Relaxed surfaces of SeTeBe2 (I-42d)

Miller indices refer to the conventional cell with roughly a = 5.3 Å, c = 10.6 Å. A slab's termination, or an adsorbate's site, needn't be the most stable one. Unless it was free, the lattice is the bulk crystal's, which may come from another functional.

A (110) slab (12 Be, 6 Se and 6 Te atoms), relaxed in r2SCAN+rVV10:
24
Lattice="6.4978 0 0 -2.1581 6.1289 0 0 0 23.859" pbc="T T F"
Te -2.125 6.085 6.861
Se 2.188 3.077 7.038
Be 0.322 2.184 7.508
Be 2.325 5.148 7.606
Be 3.126 2.27 8.887
Se 3.189 0.045 9.028
Be -1.113 5.506 9.034
Te 5.358 3.103 9.093
Se 6.447 0.039 10.914
Be 2.165 5.496 10.863
Te 2.122 3.093 10.969
Be -0.128 2.26 11.13
Be -1.207 5.324 12.729
Te 3.201 0.029 12.89
Se 5.368 3.103 12.945
Be 3.244 2.432 12.996
Te 6.437 0.039 14.766
Be -0.034 2.442 14.825
Se 2.11 3.109 14.831
Be 2.047 5.335 14.972
Be 3.404 2.083 16.253
Be -0.757 5.248 16.351
Se 3.267 0.012 16.821
Te -1.046 3.02 16.998

A (102) slab (24 Be, 12 Se and 12 Te atoms), relaxed in r2SCAN+rVV10:
48
Lattice="5.3102 0 0 0 15.0093 0 0 0 23.8525" pbc="T T F"
Te 2.698 1.875 6.834
Te 2.66 13.072 6.885
Se 2.71 5.7 7.021
Se 2.664 9.388 7.067
Be 1.662 3.894 7.45
Be 1.731 7.52 7.558
Be 1.495 15.006 7.563
Be 1.572 11.132 7.664
Be 3.878 9.493 8.928
Be 4.014 13.11 8.935
Be 3.886 1.762 8.995
Te 5.236 3.751 9.02
Be 3.753 5.648 8.992
Te 5.236 7.522 9.068
Se 5.237 11.255 9.09
Se 5.234 14.991 9.056
Be 1.237 0.099 10.885
Se 2.596 1.865 10.883
Be 1.399 3.741 10.948
Se 2.592 5.626 10.943
Te 2.598 13.13 10.933
Te 2.595 9.388 10.997
Be 1.089 11.263 11.037
Be 1.25 7.4 11.103
Be 3.905 5.725 12.749
Be 3.744 1.863 12.815
Te 5.25 3.738 12.855
Se 5.247 7.5 12.91
Be 4.055 9.385 12.905
Te 5.253 15.005 12.919
Se 5.251 11.261 12.969
Be 3.892 13.026 12.967
Se 2.582 1.87 14.763
Te 2.581 5.603 14.784
Te 2.581 9.374 14.832
Se 2.579 13.144 14.797
Be 1.358 0.015 14.918
Be 1.223 3.632 14.925
Be 1.098 7.478 14.86
Be 1.231 11.364 14.857
Be 4.227 1.993 16.189
Be 4.386 5.605 16.294
Be 4.15 13.129 16.29
Be 4.317 9.231 16.403
Se 0.009 3.737 16.785
Se 0.055 7.425 16.831
Te 0.005 0.053 16.968
Te 0.043 11.251 17.018

A (110) slab (20 Be, 10 Se and 10 Te atoms), relaxed in r2SCAN+rVV10 with the first 16 atoms held:
40
Lattice="6.4978 0 0 -2.1581 6.1289 0 0 0 31.3687" pbc="T T F"
Be -1.137 5.276 12.762
Te 3.249 0 12.868
Se -1.079 3.064 12.868
Be 3.313 2.385 12.974
Be 0.064 2.385 14.64
Te 0 0 14.746
Se 2.17 3.064 14.746
Be 2.112 5.276 14.852
Be 3.191 2.212 16.517
Se 3.249 0 16.623
Te -1.079 3.064 16.623
Be -1.015 5.449 16.729
Be 2.234 5.449 18.395
Se 0 0 18.501
Te 2.17 3.064 18.501
Be -0.058 2.212 18.606
Te -2.059 6.039 6.843
Se 2.252 3.036 7.001
Be 0.387 2.142 7.468
Be 2.388 5.104 7.582
Be 3.187 2.229 8.854
Se 3.252 0.002 9.005
Te -1.077 3.06 9.046
Be -1.052 5.463 9.023
Be 2.228 5.455 10.842
Te 2.186 3.051 10.935
Se -2.143 6.12 10.912
Be -0.063 2.213 11.07
Be -1.142 5.278 20.298
Te 1.107 6.116 20.434
Be 3.307 2.39 20.526
Se -1.064 3.055 20.457
Be 0.027 2.398 22.346
Te -2.156 6.125 22.322
Se 2.173 3.067 22.363
Be 2.108 5.293 22.515
Be 3.467 2.039 23.787
Be -0.692 5.207 23.901
Se 1.173 6.1 24.368
Te -0.98 2.974 24.526
